Relaxed structures from a DFT study of Ta on Mo's site beside a vacancy of S in free-standing monolayer 2H-MoS2

They can include metastable forms and reference structures, such as a clean host or a free molecule. Learned potentials proposed many of the starting structures, and made any amorphous part.

A slab (Mo35S71Ta, charge +1), relaxed in HSE06:
107
Lattice="18.902 0 0 -9.451 16.3696 0 0 0 19" pbc="T T F"
S 0 1.884 7.911
S 3.177 1.855 7.925
S 15.726 1.856 7.921
S -1.609 4.557 7.92
S 1.61 4.556 7.922
S -7.853 15.416 7.908
S 7.854 15.416 7.907
S 6.311 1.831 7.977
S 9.45 1.828 7.986
S 12.589 1.831 7.975
S 4.739 4.561 7.981
S 7.88 4.555 7.992
S 11.021 4.555 7.991
S 14.163 4.562 7.978
S -3.159 7.279 7.976
S 0 7.274 7.964
S 3.159 7.278 7.977
S 6.304 7.277 7.992
S 9.451 7.277 7.998
S 12.597 7.277 7.991
S -4.722 9.996 7.986
S -1.575 10.001 7.976
S 1.575 10.001 7.976
S 4.722 9.996 7.987
S 7.876 9.995 7.991
S 11.026 9.995 7.99
S -6.275 12.706 7.968
S -3.143 12.729 7.976
S 0 12.732 7.976
S 3.143 12.729 7.976
S 6.275 12.706 7.968
S 9.451 12.722 7.991
S -4.709 15.467 7.961
S -1.568 15.464 7.974
S 1.567 15.464 7.973
S 4.707 15.465 7.958
Ta 0 0.036 9.41
Mo 1.593 2.751 9.441
Mo 17.308 2.751 9.439
Mo 3.146 0.031 9.477
Mo 6.306 0.006 9.518
Mo 9.451 0.004 9.528
Mo 12.596 0.006 9.516
Mo 15.756 0.032 9.472
Mo 4.726 2.737 9.52
Mo 7.876 2.734 9.536
Mo 11.026 2.734 9.534
Mo 14.176 2.738 9.516
Mo 0 5.422 9.48
Mo -3.149 5.459 9.519
Mo 3.149 5.459 9.522
Mo 6.304 5.461 9.54
Mo 9.451 5.459 9.545
Mo 12.598 5.461 9.538
Mo -4.724 8.181 9.535
Mo -1.576 8.177 9.519
Mo 1.576 8.177 9.52
Mo 4.724 8.181 9.537
Mo 7.872 8.185 9.545
Mo 11.029 8.185 9.544
Mo -6.298 10.906 9.534
Mo -3.145 10.911 9.528
Mo 0 10.91 9.524
Mo 3.145 10.911 9.528
Mo 6.298 10.907 9.534
Mo 9.451 10.914 9.537
Mo -7.83 13.615 9.513
Mo -4.722 13.648 9.517
Mo -1.574 13.645 9.524
Mo 1.573 13.645 9.523
Mo 4.722 13.648 9.515
Mo 7.83 13.616 9.512
S 3.097 1.832 11.026
S 15.803 1.831 11.023
S -1.551 4.501 11.032
S 1.549 4.5 11.032
S 0 7.238 11.05
S -7.883 15.497 11.023
S -4.741 15.484 11.049
S 4.742 15.485 11.045
S 7.882 15.498 11.02
S 6.293 1.819 11.074
S 9.451 1.82 11.081
S 12.609 1.819 11.071
S 4.72 4.548 11.076
S 7.875 4.547 11.091
S 11.027 4.547 11.09
S 14.182 4.548 11.074
S -3.141 7.269 11.075
S 3.14 7.269 11.077
S 6.296 7.276 11.092
S 9.451 7.277 11.093
S 12.606 7.275 11.091
S -4.716 10.002 11.081
S -1.57 9.995 11.072
S 1.57 9.996 11.073
S 4.716 10.002 11.081
S 7.873 10.006 11.089
S 11.029 10.006 11.089
S -6.279 12.731 11.075
S -3.148 12.738 11.07
S 0 12.732 11.071
S 3.148 12.739 11.07
S 6.28 12.732 11.075
S 9.451 12.749 11.053
S -1.577 15.464 11.073
S 1.578 15.464 11.072

A slab (Mo35S71Ta, net moment 1 μB), relaxed in HSE06:
107
Lattice="18.902 0 0 -9.451 16.3696 0 0 0 19" pbc="T T F"
S 3.173 1.848 7.936
S 15.729 1.848 7.935
S -0.001 1.859 7.939
S -1.608 4.552 7.932
S 1.607 4.552 7.932
S -7.851 15.417 7.898
S 7.851 15.416 7.897
S 6.31 1.828 7.988
S 9.451 1.825 7.999
S 12.592 1.828 7.988
S 4.737 4.559 7.993
S 7.879 4.553 8.005
S 11.023 4.554 8.005
S 14.165 4.559 7.992
S -3.158 7.279 7.988
S 0 7.273 7.975
S 3.158 7.279 7.988
S 6.304 7.278 8.004
S 9.451 7.277 8.009
S 12.597 7.278 8.004
S -4.725 9.999 7.996
S -1.576 10.002 7.988
S 1.576 10.002 7.988
S 4.724 9.999 7.996
S 7.874 9.998 8.001
S 11.027 9.998 8.001
S -6.293 12.715 7.981
S -3.148 12.729 7.988
S 0 12.73 7.989
S 3.148 12.729 7.988
S 6.293 12.715 7.981
S 9.451 12.716 7.986
S -4.714 15.461 7.971
S -1.571 15.461 7.988
S 1.571 15.462 7.988
S 4.714 15.461 7.971
Mo 1.588 2.749 9.45
Ta 9.451 16.349 9.419
Mo 3.145 0.029 9.486
Mo 6.301 0.004 9.529
Mo 9.451 0.001 9.54
Mo 12.601 0.004 9.529
Mo 15.757 0.029 9.485
Mo -1.589 2.75 9.45
Mo 4.725 2.734 9.529
Mo 7.875 2.732 9.547
Mo 11.027 2.732 9.547
Mo 14.178 2.735 9.528
Mo -0.001 5.421 9.491
Mo -3.148 5.457 9.531
Mo 3.147 5.457 9.531
Mo -4.723 8.183 9.547
Mo -1.576 8.177 9.531
Mo 1.575 8.177 9.531
Mo 4.723 8.183 9.547
Mo -6.296 10.912 9.543
Mo -3.148 10.911 9.539
Mo 0 10.909 9.536
Mo 3.148 10.911 9.539
Mo 6.296 10.911 9.543
Mo 9.451 10.911 9.544
Mo -7.868 13.631 9.518
Mo -4.729 13.644 9.527
Mo -1.576 13.642 9.536
Mo 1.576 13.642 9.536
Mo 4.729 13.643 9.527
Mo 7.868 13.631 9.518
Mo 6.302 5.46 9.55
Mo 9.451 5.459 9.556
Mo 12.6 5.461 9.55
Mo 7.874 8.186 9.554
Mo 11.027 8.186 9.554
S 3.095 1.826 11.035
S 15.806 1.826 11.034
S -1.549 4.499 11.045
S 1.548 4.499 11.043
S -7.883 15.497 11.048
S 7.883 15.497 11.048
S 6.29 1.817 11.083
S 9.451 1.817 11.092
S 12.612 1.817 11.083
S 4.717 4.546 11.084
S 7.873 4.546 11.1
S 11.029 4.546 11.1
S 14.184 4.546 11.084
S 0 7.238 11.06
S -3.141 7.268 11.086
S 3.14 7.268 11.086
S 6.296 7.278 11.1
S 9.451 7.279 11.103
S 12.606 7.278 11.1
S -4.72 10.005 11.092
S -1.572 9.995 11.083
S 1.571 9.995 11.083
S 4.72 10.005 11.092
S 7.874 10.011 11.096
S 11.028 10.011 11.096
S -6.302 12.741 11.08
S -3.155 12.737 11.081
S 0 12.731 11.082
S 3.155 12.738 11.081
S 6.302 12.741 11.08
S 9.451 12.744 11.07
S -4.749 15.48 11.057
S -1.581 15.461 11.083
S 1.581 15.461 11.083
S 4.749 15.48 11.056

A slab (Mo35S71Ta, charge +2, net moment 1 μB), relaxed in HSE06:
107
Lattice="18.902 0 0 -9.451 16.3696 0 0 0 19" pbc="T T F"
S 0 1.886 7.925
S 3.176 1.854 7.917
S 15.723 1.857 7.923
S -1.614 4.558 7.923
S 1.612 4.564 7.92
S -7.85 15.412 7.904
S 7.85 15.41 7.904
S 6.311 1.835 7.977
S 9.453 1.827 7.987
S 12.588 1.831 7.977
S 4.742 4.561 7.983
S 7.878 4.555 7.994
S 11.021 4.559 7.994
S 14.164 4.561 7.982
S -3.16 7.281 7.979
S 0.002 7.272 7.967
S 3.158 7.279 7.979
S 6.305 7.28 7.994
S 9.453 7.277 8.001
S 12.594 7.277 7.995
S -4.721 9.994 7.988
S -1.578 9.999 7.978
S 1.575 10.002 7.978
S 4.725 9.993 7.988
S 7.874 9.994 7.993
S 11.026 9.997 7.991
S -6.277 12.702 7.968
S -3.143 12.73 7.975
S 0.002 12.728 7.976
S 3.141 12.726 7.977
S 6.275 12.705 7.968
S 9.452 12.718 7.989
S -4.705 15.462 7.959
S -1.571 15.462 7.973
S 1.568 15.466 7.974
S 4.71 15.463 7.958
Ta -0.004 0.028 9.401
Mo 1.599 2.759 9.435
Mo 17.306 2.752 9.443
Mo 3.15 0.029 9.47
Mo 6.306 0.012 9.516
Mo 9.444 0 9.527
Mo 12.601 0.002 9.515
Mo 15.755 0.033 9.471
Mo 4.718 2.733 9.518
Mo 7.882 2.73 9.536
Mo 11.025 2.741 9.536
Mo 14.17 2.735 9.519
Mo -0.004 5.42 9.481
Mo -3.151 5.465 9.524
Mo 3.155 5.458 9.523
Mo 6.304 5.467 9.542
Mo 9.445 5.457 9.548
Mo 12.603 5.458 9.543
Mo -1.571 8.173 9.522
Mo 1.575 8.182 9.522
Mo 4.719 8.18 9.539
Mo 7.877 8.183 9.547
Mo 11.028 8.192 9.547
Mo 14.174 8.179 9.539
Mo -6.295 10.903 9.535
Mo -3.146 10.917 9.529
Mo -0.005 10.907 9.525
Mo 3.151 10.907 9.529
Mo 6.297 10.91 9.536
Mo 9.449 10.913 9.538
Mo -7.83 13.618 9.511
Mo -4.726 13.643 9.515
Mo -1.568 13.641 9.523
Mo 1.573 13.65 9.523
Mo 4.718 13.645 9.516
Mo 7.833 13.614 9.511
S 3.093 1.829 11.023
S 15.803 1.831 11.024
S -1.552 4.5 11.033
S 1.55 4.501 11.032
S -7.881 15.5 11.016
S -4.742 15.483 11.043
S 4.744 15.482 11.045
S 7.881 15.498 11.018
S 6.292 1.821 11.071
S 9.453 1.816 11.081
S 12.606 1.816 11.071
S 4.721 4.545 11.075
S 7.872 4.545 11.092
S 11.027 4.549 11.092
S 14.184 4.546 11.076
S 0.002 7.237 11.052
S -3.14 7.272 11.079
S 3.139 7.269 11.079
S 6.296 7.279 11.094
S 9.453 7.277 11.096
S 12.603 7.276 11.093
S -4.715 10.002 11.083
S -1.573 9.994 11.073
S 1.57 9.998 11.074
S 4.718 10.001 11.084
S 7.872 10.007 11.09
S 11.029 10.01 11.092
S -6.282 12.731 11.075
S -3.148 12.741 11.07
S 0.002 12.73 11.071
S 3.146 12.737 11.069
S 6.28 12.734 11.075
S 9.452 12.749 11.054
S -1.581 15.461 11.071
S 1.578 15.465 11.07

A slab (Mo35S71Ta, charge -1), relaxed in r2SCAN+rVV10:
107
Lattice="19.0338 0 0 -9.5169 16.4837 0 0 0 19" pbc="T T F"
S 0 1.862 7.848
S -1.602 4.575 7.948
S 1.602 4.575 7.948
S -7.924 15.544 7.94
S 7.924 15.545 7.94
S 6.346 1.838 8.019
S 9.517 1.836 8.034
S 12.688 1.838 8.019
S 3.173 1.852 7.958
S 15.86 1.852 7.958
S 4.763 4.585 8.016
S 7.932 4.581 8.038
S 11.101 4.581 8.039
S 14.27 4.585 8.016
S -3.177 7.326 8.015
S 0 7.336 7.994
S 3.176 7.326 8.015
S 6.346 7.327 8.037
S 9.517 7.326 8.044
S 12.687 7.327 8.037
S -4.759 10.07 8.03
S -1.588 10.076 8.019
S 1.587 10.076 8.019
S 4.758 10.07 8.03
S 7.929 10.07 8.037
S 11.104 10.069 8.037
S -6.343 12.811 8.016
S -3.171 12.818 8.021
S 0 12.821 8.022
S 3.171 12.819 8.021
S 6.343 12.811 8.016
S 9.517 12.81 8.018
S -4.748 15.566 7.999
S -1.583 15.569 8.021
S 1.582 15.57 8.022
S 4.748 15.566 8
Mo 3.162 0.024 9.518
Mo 15.872 0.024 9.518
Ta 0 0.066 9.46
Mo -1.531 2.734 9.457
Mo 1.53 2.735 9.457
Mo 0 5.469 9.511
Mo 6.34 0.002 9.568
Mo 9.517 0 9.582
Mo 12.694 0.002 9.568
Mo 7.924 2.746 9.588
Mo 11.109 2.746 9.588
Mo 4.738 2.751 9.557
Mo 14.295 2.751 9.557
Mo -3.16 5.482 9.556
Mo 3.159 5.482 9.556
Mo 6.338 5.493 9.587
Mo 9.517 5.493 9.597
Mo 12.695 5.493 9.588
Mo -4.751 8.237 9.585
Mo -1.584 8.235 9.564
Mo 1.584 8.235 9.564
Mo 4.751 8.237 9.585
Mo 7.928 8.242 9.596
Mo 11.105 8.242 9.596
Mo -6.34 10.991 9.585
Mo -3.17 10.988 9.579
Mo 0 10.987 9.575
Mo 3.17 10.988 9.579
Mo 6.34 10.991 9.585
Mo 9.517 10.992 9.587
Mo -7.932 13.737 9.558
Mo -4.763 13.741 9.568
Mo -1.587 13.737 9.577
Mo 1.586 13.737 9.577
Mo 4.762 13.741 9.568
Mo 7.932 13.738 9.558
S 3.068 1.836 11.064
S 6.314 1.83 11.127
S 9.517 1.829 11.141
S 12.719 1.83 11.127
S 15.965 1.837 11.064
S -1.529 4.502 11.069
S 1.529 4.502 11.069
S 4.732 4.568 11.125
S 7.922 4.574 11.147
S 11.111 4.574 11.147
S 14.301 4.568 11.125
S -3.153 7.303 11.125
S 0 7.287 11.098
S 3.153 7.304 11.125
S 6.334 7.323 11.146
S 12.7 7.323 11.146
S -4.752 10.073 11.139
S -1.583 10.063 11.128
S 1.582 10.063 11.128
S 4.751 10.073 11.139
S 7.927 10.082 11.145
S 11.106 10.082 11.145
S -6.351 12.839 11.127
S -3.178 12.827 11.129
S 0 12.819 11.131
S 3.178 12.827 11.129
S 6.351 12.839 11.127
S 9.517 12.842 11.123
S -7.955 15.633 11.083
S -4.788 15.589 11.104
S -1.595 15.57 11.131
S 1.595 15.57 11.131
S 4.788 15.589 11.104
S 7.954 15.633 11.084
S 9.517 7.327 11.152

A slab (Mo35S71Ta, charge -1), relaxed in HSE06:
107
Lattice="18.902 0 0 -9.451 16.3696 0 0 0 19" pbc="T T F"
S 0 1.854 7.855
S -7.863 15.435 7.947
S 7.864 15.434 7.946
S 3.153 1.842 7.969
S 6.303 1.827 8.028
S 9.451 1.825 8.043
S 12.599 1.826 8.027
S 15.749 1.842 7.967
S -1.593 4.543 7.956
S 1.592 4.543 7.957
S 4.732 4.554 8.026
S 7.877 4.55 8.048
S 11.024 4.551 8.048
S 14.17 4.555 8.025
S -3.155 7.276 8.023
S 0 7.287 8
S 3.155 7.275 8.023
S 6.302 7.277 8.046
S 12.599 7.276 8.046
S -4.725 10 8.039
S -1.577 10.007 8.026
S 1.577 10.007 8.026
S 4.725 10 8.038
S 7.875 10 8.046
S 11.027 9.999 8.046
S -6.298 12.721 8.025
S -3.149 12.73 8.029
S 0 12.733 8.03
S 3.148 12.73 8.029
S 6.298 12.721 8.025
S 9.451 12.722 8.028
S -4.713 15.459 8.008
S -1.571 15.463 8.03
S 1.571 15.463 8.03
S 4.713 15.459 8.007
S 9.451 7.276 8.053
Mo 3.144 0.025 9.52
Mo 15.758 0.025 9.518
Ta -0.001 0.065 9.464
Mo -1.522 2.72 9.456
Mo 1.522 2.718 9.456
Mo 0 5.433 9.509
Mo 6.297 0.003 9.569
Mo 9.451 0.001 9.582
Mo 12.605 0.003 9.568
Mo 4.707 2.734 9.558
Mo 7.87 2.729 9.589
Mo 11.032 2.729 9.588
Mo 14.195 2.734 9.556
Mo -3.139 5.445 9.556
Mo 3.138 5.444 9.556
Mo 6.295 5.456 9.589
Mo 9.451 5.456 9.598
Mo 12.607 5.456 9.588
Mo -4.719 8.18 9.585
Mo -1.573 8.178 9.563
Mo 1.573 8.179 9.563
Mo 4.718 8.18 9.585
Mo 7.873 8.185 9.597
Mo 11.029 8.185 9.597
Mo -6.296 10.914 9.586
Mo -3.148 10.913 9.579
Mo 0 10.912 9.575
Mo 3.148 10.913 9.579
Mo 6.296 10.915 9.586
Mo 9.451 10.915 9.587
Mo -7.876 13.64 9.559
Mo -4.728 13.646 9.568
Mo -1.576 13.643 9.577
Mo 1.576 13.643 9.577
Mo 4.729 13.646 9.567
Mo 7.876 13.64 9.558
S 3.048 1.826 11.057
S 6.271 1.818 11.12
S 9.451 1.817 11.133
S 12.631 1.818 11.119
S 15.854 1.825 11.055
S -1.517 4.473 11.062
S 1.518 4.473 11.061
S 4.7 4.538 11.118
S 7.867 4.544 11.14
S 11.035 4.544 11.139
S 14.202 4.537 11.117
S 0 7.237 11.088
S -3.131 7.254 11.117
S 3.13 7.254 11.117
S 6.29 7.273 11.138
S 9.451 7.277 11.145
S 12.612 7.273 11.139
S -4.718 10.003 11.131
S -1.571 9.993 11.119
S 1.571 9.994 11.119
S 4.718 10.003 11.131
S 7.873 10.012 11.137
S 11.029 10.012 11.138
S -6.306 12.749 11.12
S -3.156 12.738 11.121
S 0 12.731 11.123
S 3.156 12.739 11.121
S 6.306 12.749 11.119
S 9.451 12.753 11.114
S -7.892 15.518 11.082
S -4.753 15.482 11.097
S -1.583 15.463 11.123
S 1.584 15.463 11.123
S 4.753 15.482 11.095
S 7.891 15.518 11.081

A slab (Mo35S71Ta, charge -2, net moment 1 μB), relaxed in r2SCAN+rVV10:
107
Lattice="19.0338 0 0 -9.5169 16.4837 0 0 0 19" pbc="T T F"
S 0 1.881 7.843
S 3.213 1.832 7.932
S 15.82 1.833 7.932
S -1.595 4.604 7.938
S 1.594 4.604 7.938
S 6.36 1.83 8.014
S 9.517 1.831 8.033
S 12.673 1.83 8.014
S 4.767 4.585 8.011
S 7.934 4.581 8.038
S 11.099 4.581 8.038
S 14.266 4.586 8.011
S -3.177 7.336 8.016
S 0 7.343 7.999
S 3.176 7.335 8.016
S 6.347 7.332 8.042
S 12.686 7.332 8.042
S -4.76 10.076 8.04
S -1.587 10.079 8.028
S 1.587 10.079 8.028
S 4.759 10.076 8.04
S 7.931 10.078 8.049
S 11.102 10.078 8.049
S -6.346 12.817 8.028
S -3.169 12.816 8.029
S 0 12.818 8.03
S 3.168 12.816 8.029
S 6.345 12.817 8.028
S 9.517 12.82 8.036
S -7.932 15.555 7.959
S -4.74 15.556 7.999
S -1.579 15.562 8.024
S 1.579 15.562 8.024
S 4.74 15.557 8
S 7.932 15.555 7.959
S 9.516 7.331 8.051
Mo 1.597 2.715 9.419
Mo 17.436 2.716 9.418
Mo 3.177 0.019 9.518
Mo 15.857 0.019 9.518
Ta 0 0.108 9.484
Mo 4.752 2.74 9.546
Mo 14.281 2.741 9.546
Mo -3.162 5.486 9.545
Mo -0.001 5.479 9.513
Mo 3.161 5.486 9.545
Mo 7.928 2.743 9.587
Mo 11.105 2.743 9.587
Mo 6.34 5.492 9.585
Mo 9.517 5.494 9.599
Mo 12.693 5.492 9.585
Mo -4.752 8.24 9.59
Mo -1.583 8.24 9.571
Mo 1.582 8.239 9.571
Mo 4.751 8.24 9.59
Mo 7.928 8.246 9.604
Mo 11.105 8.246 9.604
Mo -6.341 10.997 9.597
Mo -3.169 10.99 9.59
Mo 0 10.988 9.585
Mo 3.168 10.99 9.59
Mo 6.34 10.997 9.597
Mo 9.517 10.999 9.601
Mo -7.932 13.746 9.572
Mo -4.757 13.74 9.575
Mo -1.585 13.735 9.584
Mo 1.584 13.735 9.584
Mo 4.756 13.74 9.576
Mo 7.931 13.746 9.572
Mo -3.17 16.481 9.569
Mo 0 16.48 9.584
Mo 3.17 16.481 9.569
S -1.543 4.482 11.047
S 1.542 4.482 11.046
S 3.086 1.828 11.066
S 6.319 1.827 11.125
S 9.516 1.827 11.141
S 12.714 1.828 11.125
S 15.947 1.829 11.065
S 4.73 4.562 11.113
S 7.921 4.573 11.145
S 11.112 4.573 11.146
S 14.303 4.563 11.113
S -3.153 7.299 11.126
S 0 7.286 11.103
S 3.152 7.299 11.126
S 6.332 7.32 11.148
S 12.701 7.32 11.148
S -4.752 10.073 11.148
S -1.582 10.063 11.138
S 1.582 10.062 11.138
S 4.751 10.073 11.148
S -6.349 12.846 11.139
S -3.175 12.827 11.139
S 0 12.819 11.141
S 3.175 12.827 11.139
S 6.348 12.846 11.139
S 9.517 12.852 11.137
S -4.78 15.588 11.107
S -1.593 15.569 11.135
S 1.592 15.569 11.135
S 4.78 15.588 11.107
S -7.95 15.65 11.095
S 7.95 15.65 11.095
S 9.516 7.326 11.157
S 7.927 10.084 11.155
S 11.106 10.084 11.155

A slab (Mo35S71Ta, charge -2, net moment 1 μB), relaxed in HSE06:
107
Lattice="18.902 0 0 -9.451 16.3696 0 0 0 19" pbc="T T F"
S 3.196 1.819 7.94
S 15.706 1.819 7.939
S -0.001 1.872 7.85
S -1.584 4.578 7.944
S 1.585 4.578 7.945
S 6.318 1.817 8.024
S 9.451 1.818 8.043
S 12.584 1.817 8.024
S 7.88 4.549 8.048
S 11.022 4.549 8.048
S 4.736 4.554 8.021
S 14.166 4.555 8.02
S -3.155 7.287 8.025
S 0 7.294 8.009
S 3.156 7.287 8.025
S -4.726 10.006 8.049
S -1.576 10.01 8.037
S 1.576 10.01 8.038
S 4.726 10.005 8.05
S -6.301 12.726 8.038
S -3.146 12.727 8.039
S 0 12.729 8.04
S 3.146 12.727 8.039
S 6.3 12.725 8.038
S 9.451 12.729 8.046
S -7.873 15.443 7.966
S -4.705 15.448 8.009
S 4.705 15.447 8.009
S 7.873 15.44 7.965
S -1.567 15.454 8.034
S 1.567 15.454 8.034
S 6.303 7.281 8.051
S 9.451 7.28 8.061
S 12.598 7.281 8.051
S 7.876 10.006 8.059
S 11.026 10.006 8.058
Mo 1.592 2.701 9.416
Mo 17.31 2.702 9.417
Mo 3.158 0.017 9.52
Mo 15.744 0.017 9.52
Ta -0.001 0.103 9.487
Mo 4.721 2.721 9.548
Mo 14.181 2.722 9.547
Mo 0 5.444 9.514
Mo -3.141 5.451 9.545
Mo 3.141 5.451 9.545
Mo 7.875 2.725 9.588
Mo 11.028 2.725 9.588
Mo 6.297 5.454 9.587
Mo 9.451 5.456 9.6
Mo 12.605 5.455 9.586
Mo -4.719 8.183 9.591
Mo -1.573 8.183 9.572
Mo 1.573 8.183 9.572
Mo 4.719 8.183 9.592
Mo 7.873 8.187 9.605
Mo 11.029 8.188 9.605
Mo -6.296 10.919 9.598
Mo -3.147 10.913 9.591
Mo 0 10.912 9.587
Mo 3.147 10.913 9.591
Mo 6.296 10.919 9.599
Mo 9.451 10.92 9.602
Mo -7.875 13.647 9.574
Mo -4.723 13.644 9.577
Mo -1.574 13.64 9.586
Mo 1.573 13.64 9.586
Mo 4.723 13.643 9.577
Mo 7.875 13.646 9.574
Mo -3.146 16.367 9.57
Mo 0 16.366 9.586
Mo 3.147 16.367 9.57
S -1.534 4.455 11.039
S 1.534 4.454 11.038
S 3.066 1.816 11.058
S 6.277 1.815 11.119
S 9.451 1.814 11.135
S 12.626 1.815 11.118
S 15.834 1.817 11.059
S 4.698 4.532 11.106
S 7.867 4.541 11.139
S 11.035 4.541 11.139
S 14.204 4.532 11.105
S -3.131 7.249 11.119
S 0 7.238 11.097
S 3.131 7.249 11.119
S 6.289 7.269 11.142
S 9.451 7.275 11.15
S 12.613 7.269 11.141
S -4.718 10.003 11.141
S -1.571 9.993 11.132
S 1.571 9.993 11.132
S 4.718 10.002 11.142
S 7.872 10.013 11.149
S 11.03 10.013 11.149
S -3.153 12.738 11.132
S 0 12.731 11.135
S 3.153 12.738 11.133
S -6.304 12.755 11.132
S 6.303 12.754 11.133
S 9.451 12.76 11.129
S -7.887 15.535 11.093
S -4.746 15.479 11.101
S -1.581 15.461 11.129
S 1.581 15.461 11.129
S 4.746 15.48 11.101
S 7.887 15.533 11.093

A slab (Mo35S71Ta, charge +1, net moment 2 μB), relaxed in rev-vdW-DF2:
107
Lattice="19.0201 0 0 -9.5101 16.4719 0 0 0 19" pbc="T T F"
S 0.001 1.886 7.885
S 3.192 1.861 7.907
S 15.828 1.861 7.905
S -1.614 4.586 7.905
S 1.615 4.585 7.906
S 0 7.323 7.948
S -7.906 15.514 7.884
S 7.907 15.515 7.883
S -4.738 15.559 7.942
S 4.738 15.558 7.94
S 6.347 1.841 7.959
S 9.51 1.839 7.97
S 12.673 1.841 7.958
S 4.766 4.589 7.966
S 7.929 4.583 7.977
S 11.091 4.583 7.976
S 14.255 4.589 7.964
S -3.178 7.323 7.962
S 3.179 7.323 7.963
S 6.343 7.321 7.977
S 9.51 7.323 7.984
S 12.677 7.322 7.976
S -4.754 10.061 7.972
S -1.584 10.063 7.961
S 1.584 10.063 7.961
S 4.754 10.06 7.972
S 7.926 10.058 7.976
S 11.094 10.058 7.976
S -6.325 12.79 7.955
S -3.166 12.806 7.96
S 0 12.811 7.96
S 3.166 12.806 7.96
S 6.326 12.79 7.955
S 9.51 12.8 7.964
S -1.578 15.559 7.957
S 1.577 15.558 7.956
Ta 0.001 0.028 9.401
Mo -1.588 2.761 9.438
Mo 1.588 2.761 9.439
Mo 3.161 0.025 9.471
Mo 6.345 0.004 9.519
Mo 9.51 0.004 9.531
Mo 12.675 0.004 9.517
Mo 15.859 0.025 9.469
Mo 7.922 2.749 9.539
Mo 11.098 2.749 9.538
Mo 4.754 2.753 9.523
Mo 14.267 2.753 9.52
Mo -3.165 5.492 9.525
Mo 0 5.461 9.481
Mo 3.165 5.492 9.526
Mo 6.343 5.493 9.545
Mo 9.51 5.493 9.55
Mo 12.678 5.493 9.544
Mo -4.753 8.234 9.541
Mo -1.586 8.227 9.525
Mo 1.586 8.228 9.525
Mo 4.753 8.234 9.542
Mo 7.921 8.235 9.55
Mo 11.1 8.235 9.549
Mo -3.164 10.978 9.533
Mo 0 10.98 9.528
Mo 3.164 10.978 9.533
Mo 6.34 10.976 9.538
Mo 9.51 10.988 9.539
Mo 12.68 10.976 9.538
Mo -7.901 13.713 9.513
Mo -4.754 13.734 9.52
Mo -1.587 13.727 9.527
Mo 1.587 13.727 9.526
Mo 4.755 13.734 9.519
Mo 7.901 13.714 9.512
S 3.105 1.84 11.041
S 15.915 1.841 11.039
S -7.941 15.605 11.039
S 7.94 15.606 11.038
S 6.328 1.827 11.095
S 9.511 1.83 11.104
S 12.692 1.827 11.093
S -1.553 4.521 11.052
S 1.552 4.521 11.053
S 4.746 4.574 11.098
S 7.924 4.573 11.115
S 11.097 4.573 11.114
S 14.274 4.574 11.096
S -3.159 7.313 11.1
S 0 7.284 11.076
S 3.159 7.314 11.101
S 6.334 7.321 11.116
S 9.51 7.323 11.117
S 12.686 7.32 11.115
S -4.748 10.068 11.106
S -1.579 10.058 11.097
S 1.579 10.058 11.097
S 4.748 10.068 11.106
S 7.924 10.072 11.111
S 11.096 10.071 11.111
S -6.332 12.819 11.093
S -3.172 12.817 11.094
S 0 12.813 11.094
S 3.172 12.818 11.093
S 6.332 12.82 11.092
S 9.51 12.832 11.082
S -4.777 15.581 11.066
S -1.588 15.559 11.095
S 1.589 15.559 11.094
S 4.777 15.582 11.064

A slab (Mo35S71Ta, net moment 1 μB), relaxed in rev-vdW-DF2:
107
Lattice="19.0201 0 0 -9.5101 16.4719 0 0 0 19" pbc="T T F"
S 0 1.867 7.898
S 3.189 1.857 7.91
S 15.831 1.857 7.912
S -1.614 4.58 7.908
S 1.614 4.58 7.907
S -7.908 15.519 7.881
S 7.908 15.519 7.881
S -4.745 15.556 7.945
S 4.745 15.557 7.947
S 6.346 1.84 7.963
S 9.51 1.837 7.975
S 12.674 1.84 7.964
S 4.765 4.586 7.968
S 7.928 4.582 7.98
S 11.092 4.582 7.981
S 14.255 4.586 7.969
S -3.177 7.322 7.966
S 0 7.319 7.952
S 3.177 7.322 7.965
S 6.344 7.324 7.98
S 9.51 7.323 7.986
S 12.676 7.324 7.981
S -4.755 10.062 7.973
S -1.586 10.063 7.965
S 1.586 10.064 7.965
S 4.755 10.062 7.973
S 7.925 10.062 7.978
S 11.095 10.062 7.978
S -6.336 12.797 7.958
S -3.169 12.808 7.964
S 0 12.81 7.964
S 3.169 12.808 7.964
S 6.336 12.797 7.958
S 9.51 12.798 7.964
S -1.581 15.558 7.963
S 1.582 15.558 7.963
Mo -1.584 2.758 9.444
Mo 1.584 2.758 9.443
Ta -9.51 16.469 9.422
Mo 3.162 0.026 9.478
Mo 6.338 0.004 9.523
Mo 9.51 0.001 9.535
Mo 12.682 0.004 9.525
Mo 15.858 0.027 9.479
Mo 7.923 2.748 9.542
Mo 11.097 2.748 9.543
Mo 4.751 2.75 9.524
Mo 14.269 2.75 9.526
Mo -3.164 5.49 9.529
Mo 0 5.456 9.485
Mo 3.164 5.49 9.528
Mo 6.34 5.494 9.546
Mo 12.68 5.494 9.547
Mo -4.753 8.234 9.544
Mo -1.585 8.227 9.527
Mo 1.585 8.227 9.527
Mo 4.753 8.234 9.543
Mo -6.336 10.981 9.54
Mo -3.168 10.979 9.536
Mo 0 10.977 9.532
Mo 3.168 10.979 9.536
Mo 6.336 10.981 9.54
Mo 9.51 10.981 9.542
Mo -7.918 13.721 9.517
Mo -4.759 13.729 9.523
Mo -1.586 13.727 9.53
Mo 1.586 13.727 9.531
Mo 4.759 13.729 9.524
Mo 7.918 13.721 9.517
Mo 9.51 5.493 9.552
Mo 7.924 8.238 9.551
Mo 11.096 8.238 9.552
S 3.104 1.837 11.046
S 15.916 1.838 11.048
S 6.327 1.827 11.097
S 9.51 1.828 11.107
S 12.693 1.827 11.099
S -1.553 4.52 11.058
S 1.554 4.52 11.057
S 4.745 4.572 11.099
S 7.922 4.574 11.116
S 11.098 4.574 11.116
S 14.275 4.572 11.101
S -3.159 7.313 11.103
S 0 7.282 11.077
S 3.159 7.312 11.102
S 6.335 7.323 11.116
S 9.51 7.324 11.119
S 12.685 7.323 11.117
S -4.75 10.068 11.109
S -1.581 10.058 11.099
S 1.581 10.058 11.099
S 4.75 10.068 11.108
S 7.923 10.074 11.113
S 11.097 10.075 11.113
S -6.341 12.823 11.097
S -3.175 12.818 11.096
S 0 12.81 11.098
S 3.175 12.817 11.097
S 6.342 12.823 11.098
S 9.51 12.827 11.089
S -7.938 15.601 11.06
S -4.781 15.577 11.072
S -1.592 15.558 11.097
S 1.591 15.558 11.098
S 4.781 15.577 11.073
S 7.939 15.601 11.061
